Relaxed surfaces of AlGaHgSiAs4 (P-421m)

Miller indices refer to the conventional cell with roughly a = 5.8 Å, c = 11.2 Å. A slab's termination, or an adsorbate's site, needn't be the most stable one. Unless it was free, the lattice is the bulk crystal's, which may come from another functional.

A (110) slab (6 Al, 24 As, 6 Ga, 6 Hg and 6 Si atoms), relaxed in r2SCAN with the first 16 atoms held:
48
Lattice="8.1761 0 0 0 11.1844 0 0 0 24.5364" pbc="T T F"
As 2.044 1.365 11.158
As 6.132 6.971 11.186
Al 0 0 11.334
Al 4.088 0 11.334
Ga 0 5.592 11.334
Ga 4.088 5.592 11.334
As 6.132 1.365 11.511
As 2.044 6.971 11.483
Hg 2.044 2.774 13.378
Si 6.132 2.805 13.378
As 4.236 4.213 13.378
As 8.028 4.213 13.378
Si 2.044 8.379 13.378
Hg 6.132 8.411 13.378
As 0.176 9.819 13.378
As 3.912 9.819 13.378
As 6.132 1.4 6.617
As 2.044 7.005 6.674
As 2.044 1.577 7.268
As 6.132 7.171 7.259
Al 4.226 0.428 7.719
Al 8.038 0.428 7.719
Ga 0.124 5.979 7.712
Ga 3.964 5.979 7.712
Hg 6.132 2.509 9.066
Hg 2.044 8.161 9.085
Si 2.044 2.822 9.266
As 0.084 4.156 9.33
As 4.004 4.156 9.33
Si 6.132 8.405 9.272
As 4.197 9.773 9.319
As 8.068 9.773 9.319
As 6.132 1.342 15.215
As 2.044 6.944 15.237
Ga 0.023 5.558 15.452
Ga 4.065 5.558 15.452
Al 4.116 11.148 15.464
Al 8.149 11.148 15.464
As 2.044 1.312 15.643
As 6.132 6.928 15.615
Si 2.044 3.211 16.927
Si 6.132 8.813 16.921
Hg 2.044 8.833 17.045
Hg 6.132 3.216 17.063
As 0.206 4.392 17.626
As 3.882 4.392 17.626
As 4.3 9.988 17.634
As 7.964 9.988 17.634

A (102) slab (6 Al, 24 As, 6 Ga, 6 Hg and 6 Si atoms), relaxed in r2SCAN:
48
Lattice="5.7814 0 0 0 16.0869 0 0 0 24.4097" pbc="T T F"
As 1.159 14.063 6.662
As 1.749 10.121 6.84
As 1.634 5.68 7.091
As 1.454 1.714 7.156
Hg 0.395 7.99 7.51
Al 0.413 11.943 7.635
Si 0.282 15.884 7.719
Ga 0.295 3.792 7.806
Hg 2.703 13.823 8.891
Al 2.748 9.836 9.037
Si 2.782 5.83 9.12
Ga 2.846 1.785 9.217
As 4.12 3.862 9.191
As 4.131 7.777 9.217
As 4.34 11.763 9.238
As 4.331 15.901 9.243
As 1.222 9.865 11.03
As 1.515 5.906 11.134
Al 5.664 7.777 11.169
Si 5.667 11.819 11.207
As 1.27 13.736 11.181
As 1.456 1.649 11.255
Hg 5.709 3.823 11.324
Ga 5.712 15.794 11.319
Hg 2.818 9.652 13.086
Ga 2.821 13.767 13.091
Si 2.777 1.656 13.202
Al 2.774 5.697 13.24
As 4.347 11.825 13.154
As 4.161 15.825 13.229
As 4.405 7.568 13.276
As 4.113 3.609 13.38
As 1.449 1.712 15.172
As 1.24 5.697 15.192
As 1.229 9.612 15.219
Ga 5.736 11.689 15.193
As 1.441 13.66 15.167
Si 5.673 7.645 15.289
Al 5.639 3.638 15.372
Hg 5.593 15.738 15.519
Ga 3.186 9.682 16.603
Si 3.173 13.677 16.691
Al 3.304 1.531 16.775
Hg 3.286 5.484 16.9
As 4.524 7.794 17.319
As 4.344 11.76 17.254
As 4.64 3.353 17.569
As 4.049 15.498 17.747

A (100) slab (4 Al, 16 As, 4 Ga, 4 Hg and 4 Si atoms), relaxed in r2SCAN with the first 16 atoms held:
32
Lattice="5.7814 0 0 0 11.1844 0 0 0 27.0432" pbc="T T F"
Al 2.891 0 11.301
Si 0 2.805 11.301
Ga 2.891 5.592 11.301
Hg 0 8.411 11.301
As 1.321 1.365 12.622
As 4.441 4.213 12.642
As 1.55 6.971 12.851
As 4.211 9.819 12.871
Al 0 0 14.192
Hg 2.891 2.774 14.192
Ga 0 5.592 14.192
Si 2.891 8.379 14.192
As 4.231 6.971 15.532
As 1.57 9.819 15.513
As 1.34 4.213 15.742
As 4.461 1.365 15.762
As 0.928 7.485 7.085
As 4.819 9.247 7.08
Si 2.885 8.365 8.314
Ga 0.301 5.982 8.931
Al 5.443 10.726 8.963
As 1.734 9.84 9.73
As 4.075 6.954 9.771
As 4.31 1.488 9.887
As 1.49 4.081 9.863
Ga 3.297 5.136 16.705
Al 2.846 0.015 17.005
Si 0.104 2.689 17.109
Hg 4.704 9.364 17.336
As 1.17 1.067 18.547
As 4.8 4.347 18.477
Hg 2.975 2.722 19.026

A (001) slab (2 Al, 8 As, 2 Ga, 2 Hg and 2 Si atoms), relaxed in r2SCAN:
16
Lattice="5.7814 0 0 0 5.7814 0 0 0 25.3244" pbc="T T F"
As 4.703 1.473 8.305
Ga 2.891 2.891 8.295
As 1.079 4.309 8.305
Hg 2.891 0 9.712
Si 0 2.891 9.903
As 1.358 1.539 11.289
As 4.424 4.242 11.289
Al 0 0 12.654
Al 2.891 2.891 12.67
As 4.248 1.352 14.036
As 1.533 4.43 14.036
Si 2.891 0 15.421
Hg 0 2.891 15.612
Ga 0 0 17.03
As 1.812 1.418 17.02
As 3.97 4.363 17.02
